Relaxed structures from a DFT study of Zn(C2H5)2F adsorbed on Mo(110)

They can include metastable forms and reference structures, such as a clean host or a free molecule. Learned potentials proposed many of the starting structures, and made any amorphous part.

A slab (C4FH10Mo64Zn), relaxed in rev-vdW-DF2 with the first 32 atoms held:
80
Lattice="10.9074 0 0 -3.6358 10.2836 0 0 0 25" pbc="T T F"
Mo 0 0 6
Mo 2.727 0 6
Mo 5.454 0 6
Mo 8.181 0 6
Mo -0.909 2.571 6
Mo 1.818 2.571 6
Mo 4.545 2.571 6
Mo 7.272 2.571 6
Mo -1.818 5.142 6
Mo 0.909 5.142 6
Mo 3.636 5.142 6
Mo 6.363 5.142 6
Mo -2.727 7.713 6
Mo 0 7.713 6
Mo 2.727 7.713 6
Mo 5.454 7.713 6
Mo 0.909 1.285 8.226
Mo 3.636 1.285 8.226
Mo 6.363 1.285 8.226
Mo 9.089 1.285 8.226
Mo 0 3.856 8.226
Mo 2.727 3.856 8.226
Mo 5.454 3.856 8.226
Mo 8.181 3.856 8.226
Mo -0.909 6.427 8.226
Mo 1.818 6.427 8.226
Mo 4.545 6.427 8.226
Mo 7.272 6.427 8.226
Mo -1.818 8.998 8.226
Mo 0.909 8.998 8.226
Mo 3.636 8.998 8.226
Mo 6.363 8.998 8.226
Mo 3.628 5.148 10.45
Mo 8.175 0.005 10.456
Mo 10.906 0.001 10.463
Mo 1.819 2.569 10.451
Mo 4.54 2.579 10.481
Mo 7.268 2.574 10.479
Mo 9.992 2.575 10.456
Mo -1.808 5.139 10.454
Mo 0.92 5.133 10.47
Mo 6.354 5.144 10.482
Mo -2.718 7.707 10.464
Mo 0.007 7.708 10.463
Mo 2.739 7.706 10.469
Mo 5.456 7.713 10.451
Mo -0.901 10.277 10.464
Mo 1.824 10.275 10.454
Mo 3.621 1.244 12.581
Mo 9.143 1.248 12.6
Mo 0.9 1.263 12.582
Mo 6.412 1.262 12.63
Mo -0.068 3.846 12.584
Mo 8.219 3.818 12.629
Mo 5.373 3.914 12.596
Mo -0.9 6.427 12.611
Mo 1.822 6.425 12.583
Mo 7.306 6.455 12.581
Mo -1.798 8.984 12.601
Mo 0.912 8.99 12.611
Mo 6.381 9.014 12.581
Mo 3.623 9.066 12.584
Mo 2.719 3.804 12.712
Mo 4.592 6.452 12.712
F 6.611 3.039 14.121
H 1.742 3.112 14.743
Zn 3.631 5.145 14.736
H 4.917 7.607 14.74
H 3.859 1.787 15.194
H 6.875 6.055 15.191
C 2.563 3.545 15.366
C 4.784 6.689 15.362
C 3.394 2.417 15.978
C 6.125 6.284 15.974
H 1.998 4.107 16.133
H 4.066 7.033 16.129
H 2.778 1.749 16.604
H 4.226 2.792 16.594
H 6.05 5.375 16.591
H 6.549 7.088 16.6

A slab (C4FH10Mo64Zn), relaxed in rev-vdW-DF2 with the first 32 atoms held:
80
Lattice="10.9074 0 0 -3.6358 10.2836 0 0 0 25" pbc="T T F"
Mo 0 0 6
Mo 2.727 0 6
Mo 5.454 0 6
Mo 8.181 0 6
Mo -0.909 2.571 6
Mo 1.818 2.571 6
Mo 4.545 2.571 6
Mo 7.272 2.571 6
Mo -1.818 5.142 6
Mo 0.909 5.142 6
Mo 3.636 5.142 6
Mo 6.363 5.142 6
Mo -2.727 7.713 6
Mo 0 7.713 6
Mo 2.727 7.713 6
Mo 5.454 7.713 6
Mo 0.909 1.285 8.226
Mo 3.636 1.285 8.226
Mo 6.363 1.285 8.226
Mo 9.089 1.285 8.226
Mo 0 3.856 8.226
Mo 2.727 3.856 8.226
Mo 5.454 3.856 8.226
Mo 8.181 3.856 8.226
Mo -0.909 6.427 8.226
Mo 1.818 6.427 8.226
Mo 4.545 6.427 8.226
Mo 7.272 6.427 8.226
Mo -1.818 8.998 8.226
Mo 0.909 8.998 8.226
Mo 3.636 8.998 8.226
Mo 6.363 8.998 8.226
Mo 9.982 2.569 10.434
Mo 2.723 7.728 10.443
Mo 4.546 10.276 10.447
Mo 0.014 -0.001 10.474
Mo 5.456 0.001 10.456
Mo 1.813 2.573 10.487
Mo 4.544 2.571 10.46
Mo 7.264 2.567 10.451
Mo -1.815 5.138 10.461
Mo 0.917 5.132 10.459
Mo 3.63 5.144 10.472
Mo 6.363 5.141 10.465
Mo -2.722 7.704 10.451
Mo 0.004 7.714 10.462
Mo 5.458 7.71 10.469
Mo -0.908 10.283 10.489
Mo 3.695 1.232 12.604
Mo 0.814 1.331 12.637
Mo 6.328 1.293 12.605
Mo 9.102 1.263 12.589
Mo 5.493 3.863 12.583
Mo 8.204 3.863 12.617
Mo 1.798 6.417 12.625
Mo 4.567 6.443 12.586
Mo 7.269 6.429 12.621
Mo -0.993 6.513 12.591
Mo 0.984 8.917 12.621
Mo -1.778 8.979 12.644
Mo 3.639 9.001 12.601
Mo 6.351 8.993 12.593
Mo 0.033 3.861 12.675
Mo 2.749 3.867 12.686
F 2.101 0.458 14.121
C 1.571 4.769 14.38
H 3.355 3.374 14.578
H 0.514 4.445 14.661
H 1.592 5.861 14.689
Zn 9.541 2.741 14.814
C 2.574 3.972 15.199
H 2.092 3.188 15.8
H 3.211 4.612 15.824
H 0.705 1.066 16.469
H 10.054 0.252 16.638
C 9.915 2.436 16.738
C -0.264 1.114 16.99
H -0.405 3.296 17.102
H 8.946 2.466 17.262
H -0.066 0.956 18.065

A slab (C4FH10Mo64Zn), relaxed in rev-vdW-DF2 with the first 32 atoms held:
80
Lattice="10.9074 0 0 -3.6358 10.2836 0 0 0 25" pbc="T T F"
Mo 0 0 6
Mo 2.727 0 6
Mo 5.454 0 6
Mo 8.181 0 6
Mo -0.909 2.571 6
Mo 1.818 2.571 6
Mo 4.545 2.571 6
Mo 7.272 2.571 6
Mo -1.818 5.142 6
Mo 0.909 5.142 6
Mo 3.636 5.142 6
Mo 6.363 5.142 6
Mo -2.727 7.713 6
Mo 0 7.713 6
Mo 2.727 7.713 6
Mo 5.454 7.713 6
Mo 0.909 1.285 8.226
Mo 3.636 1.285 8.226
Mo 6.363 1.285 8.226
Mo 9.089 1.285 8.226
Mo 0 3.856 8.226
Mo 2.727 3.856 8.226
Mo 5.454 3.856 8.226
Mo 8.181 3.856 8.226
Mo -0.909 6.427 8.226
Mo 1.818 6.427 8.226
Mo 4.545 6.427 8.226
Mo 7.272 6.427 8.226
Mo -1.818 8.998 8.226
Mo 0.909 8.998 8.226
Mo 3.636 8.998 8.226
Mo 6.363 8.998 8.226
Mo 5.449 7.712 10.446
Mo 8.171 7.711 10.444
Mo 5.442 0.02 10.463
Mo -0.902 2.565 10.459
Mo 1.832 2.566 10.469
Mo 4.546 2.572 10.458
Mo 7.279 2.569 10.464
Mo -1.814 5.135 10.466
Mo 0.916 5.141 10.46
Mo 6.359 5.139 10.467
Mo 3.625 5.152 10.452
Mo -0.002 7.725 10.491
Mo 2.709 7.718 10.474
Mo -3.62 10.271 10.466
Mo -0.903 10.281 10.469
Mo 4.544 10.283 10.462
Mo -0.961 6.357 12.541
Mo 0.908 1.287 12.582
Mo 6.384 1.308 12.6
Mo 9.094 1.295 12.605
Mo 0.002 3.827 12.609
Mo 8.188 3.828 12.605
Mo 2.696 3.926 12.581
Mo 5.467 3.871 12.574
Mo 4.524 6.45 12.595
Mo 7.242 6.407 12.579
Mo 0.867 9.033 12.637
Mo 3.68 9.026 12.567
Mo 6.359 8.982 12.594
Mo 3.696 1.28 12.709
Mo 1.885 6.419 12.671
Mo -1.889 8.97 12.719
F 1.162 7.615 14.266
H -1.953 7.726 14.581
Zn 2.637 0.058 14.744
H 3.907 2.506 14.672
C -1.825 8.584 15.303
H 5.769 0.948 15.442
C 3.7 1.653 15.37
H 6.951 9.044 15.488
H -0.97 8.237 15.91
H 2.921 2.079 16.028
C 4.979 1.299 16.129
C 7.798 8.726 16.119
H 7.513 7.773 16.597
H 5.38 2.171 16.674
H 4.816 0.491 16.858
H -3.006 9.481 16.915

A slab (C4FH10Mo64Zn), relaxed in rev-vdW-DF2 with the first 32 atoms held:
80
Lattice="10.9074 0 0 -3.6358 10.2836 0 0 0 25" pbc="T T F"
Mo 0 0 6
Mo 2.727 0 6
Mo 5.454 0 6
Mo 8.181 0 6
Mo -0.909 2.571 6
Mo 1.818 2.571 6
Mo 4.545 2.571 6
Mo 7.272 2.571 6
Mo -1.818 5.142 6
Mo 0.909 5.142 6
Mo 3.636 5.142 6
Mo 6.363 5.142 6
Mo -2.727 7.713 6
Mo 0 7.713 6
Mo 2.727 7.713 6
Mo 5.454 7.713 6
Mo 0.909 1.285 8.226
Mo 3.636 1.285 8.226
Mo 6.363 1.285 8.226
Mo 9.089 1.285 8.226
Mo 0 3.856 8.226
Mo 2.727 3.856 8.226
Mo 5.454 3.856 8.226
Mo 8.181 3.856 8.226
Mo -0.909 6.427 8.226
Mo 1.818 6.427 8.226
Mo 4.545 6.427 8.226
Mo 7.272 6.427 8.226
Mo -1.818 8.998 8.226
Mo 0.909 8.998 8.226
Mo 3.636 8.998 8.226
Mo 6.363 8.998 8.226
Mo 0.001 0.003 10.455
Mo 2.726 0.003 10.462
Mo 8.17 0.006 10.465
Mo 1.818 2.57 10.461
Mo 4.558 2.556 10.473
Mo 7.257 2.582 10.487
Mo 9.974 2.588 10.481
Mo -1.816 5.145 10.45
Mo 0.906 5.143 10.458
Mo 3.648 5.134 10.457
Mo 6.386 5.122 10.474
Mo -0.001 7.715 10.468
Mo 2.725 7.709 10.453
Mo 5.457 7.714 10.452
Mo 8.179 7.711 10.462
Mo 1.812 10.278 10.454
Mo 0.935 1.279 12.599
Mo 3.624 1.271 12.608
Mo 9.114 1.261 12.57
Mo 0.011 3.878 12.585
Mo 2.701 3.856 12.568
Mo 1.818 6.422 12.602
Mo 7.313 6.439 12.572
Mo -0.886 6.451 12.594
Mo 4.523 6.461 12.569
Mo -1.832 9.016 12.61
Mo 0.894 8.982 12.584
Mo 3.644 8.952 12.576
Mo 6.376 8.993 12.59
Mo 6.338 1.241 12.675
Mo 5.446 3.88 12.683
Mo 8.196 3.886 12.767
H 4.631 4.822 14.44
H 6.725 0.046 14.511
F 8.348 3.742 14.76
H 9.096 1.211 14.941
Zn 6.329 2.709 14.928
C 6.939 0.845 15.29
C 5.255 4.358 15.278
H 6.852 5.857 15.352
C 8.405 0.781 15.705
H 4.447 3.954 15.914
H 5.113 10.034 15.891
C 6.036 5.467 15.983
H 6.263 0.514 16.098
H 5.386 6.317 16.251
H 8.596 1.384 16.606
H 6.506 5.096 16.907

A slab (C4FH10Mo64Zn), relaxed in rev-vdW-DF2 with the first 32 atoms held:
80
Lattice="10.9074 0 0 -3.6358 10.2836 0 0 0 25" pbc="T T F"
Mo 0 0 6
Mo 2.727 0 6
Mo 5.454 0 6
Mo 8.181 0 6
Mo -0.909 2.571 6
Mo 1.818 2.571 6
Mo 4.545 2.571 6
Mo 7.272 2.571 6
Mo -1.818 5.142 6
Mo 0.909 5.142 6
Mo 3.636 5.142 6
Mo 6.363 5.142 6
Mo -2.727 7.713 6
Mo 0 7.713 6
Mo 2.727 7.713 6
Mo 5.454 7.713 6
Mo 0.909 1.285 8.226
Mo 3.636 1.285 8.226
Mo 6.363 1.285 8.226
Mo 9.089 1.285 8.226
Mo 0 3.856 8.226
Mo 2.727 3.856 8.226
Mo 5.454 3.856 8.226
Mo 8.181 3.856 8.226
Mo -0.909 6.427 8.226
Mo 1.818 6.427 8.226
Mo 4.545 6.427 8.226
Mo 7.272 6.427 8.226
Mo -1.818 8.998 8.226
Mo 0.909 8.998 8.226
Mo 3.636 8.998 8.226
Mo 6.363 8.998 8.226
Mo 9.998 2.567 10.443
Mo 9.087 5.136 10.441
Mo 5.455 0 10.458
Mo 1.817 2.57 10.462
Mo 4.54 2.577 10.465
Mo 7.271 2.566 10.465
Mo 3.628 5.147 10.461
Mo 6.355 5.144 10.466
Mo 0.896 5.151 10.467
Mo -2.718 7.714 10.489
Mo -0.001 7.715 10.464
Mo 2.717 7.725 10.471
Mo 5.446 7.716 10.459
Mo -3.627 10.27 10.474
Mo -0.89 10.274 10.469
Mo 4.558 10.275 10.456
Mo 0.916 1.344 12.563
Mo 3.655 1.318 12.595
Mo 6.371 1.302 12.579
Mo 9.102 1.288 12.594
Mo -0.005 3.834 12.577
Mo 8.171 3.82 12.575
Mo 2.74 3.87 12.61
Mo 5.428 3.858 12.604
Mo 1.822 6.428 12.585
Mo 4.522 6.427 12.61
Mo 7.235 6.364 12.561
Mo -1.769 8.959 12.634
Mo 3.711 8.997 12.586
Mo -0.939 6.373 12.713
Mo 0.886 9.053 12.714
Mo 6.339 9.059 12.67
F -3.163 9.074 14.276
H -1.22 5.168 14.718
Zn -0.002 7.685 14.739
H 1.884 9.688 14.704
H 7.591 6.484 15.099
C -1.166 6.114 15.31
H 3.403 0.639 15.419
C 1.136 9.215 15.393
C 8.368 6.441 15.891
C 3.997 0.029 16.123
H -0.445 5.836 16.103
H 1.783 8.633 16.072
H -2.574 7.421 16.389
H 8.038 5.672 16.609
H 4.673 0.714 16.661
H -0.351 9.9 16.854

A slab (C4FH10Mo64Zn), relaxed in rev-vdW-DF2 with the first 32 atoms held:
80
Lattice="10.9074 0 0 -3.6358 10.2836 0 0 0 25" pbc="T T F"
Mo 0 0 6
Mo 2.727 0 6
Mo 5.454 0 6
Mo 8.181 0 6
Mo -0.909 2.571 6
Mo 1.818 2.571 6
Mo 4.545 2.571 6
Mo 7.272 2.571 6
Mo -1.818 5.142 6
Mo 0.909 5.142 6
Mo 3.636 5.142 6
Mo 6.363 5.142 6
Mo -2.727 7.713 6
Mo 0 7.713 6
Mo 2.727 7.713 6
Mo 5.454 7.713 6
Mo 0.909 1.285 8.226
Mo 3.636 1.285 8.226
Mo 6.363 1.285 8.226
Mo 9.089 1.285 8.226
Mo 0 3.856 8.226
Mo 2.727 3.856 8.226
Mo 5.454 3.856 8.226
Mo 8.181 3.856 8.226
Mo -0.909 6.427 8.226
Mo 1.818 6.427 8.226
Mo 4.545 6.427 8.226
Mo 7.272 6.427 8.226
Mo -1.818 8.998 8.226
Mo 0.909 8.998 8.226
Mo 3.636 8.998 8.226
Mo 6.363 8.998 8.226
Mo 8.176 0.009 10.45
Mo 10.906 0.002 10.469
Mo 1.813 2.565 10.451
Mo 4.528 2.582 10.47
Mo 7.249 2.587 10.468
Mo 9.989 2.573 10.45
Mo -1.816 5.142 10.461
Mo 0.922 5.132 10.467
Mo 3.651 5.131 10.476
Mo 6.346 5.154 10.47
Mo -2.718 7.711 10.467
Mo 0.009 7.707 10.464
Mo 2.741 7.704 10.467
Mo 5.458 7.719 10.451
Mo -0.904 10.276 10.467
Mo 1.819 10.282 10.461
Mo 3.617 1.242 12.588
Mo 0.883 1.268 12.573
Mo 6.376 1.252 12.579
Mo 9.082 1.291 12.6
Mo -0.029 3.854 12.581
Mo 8.217 3.855 12.578
Mo -0.893 6.436 12.61
Mo 1.816 6.429 12.587
Mo 7.307 6.459 12.589
Mo -1.802 8.988 12.605
Mo 0.906 8.981 12.61
Mo 3.628 9.028 12.581
Mo 6.371 9.03 12.572
Mo 2.707 3.812 12.694
Mo 5.457 3.854 12.699
Mo 4.579 6.462 12.692
H 1.721 3.207 14.614
H 4.822 7.6 14.613
F 5.791 3.621 14.653
Zn 3.781 5.043 14.797
H 3.809 1.715 15.075
H 6.935 6.129 15.05
C 2.564 3.515 15.295
C 4.823 6.699 15.29
C 6.232 6.482 15.837
C 3.239 2.266 15.855
H 2.004 4.063 16.076
H 4.126 7.038 16.079
H 2.506 1.559 16.28
H 6.656 7.409 16.257
H 3.982 2.508 16.63
H 6.26 5.7 16.61
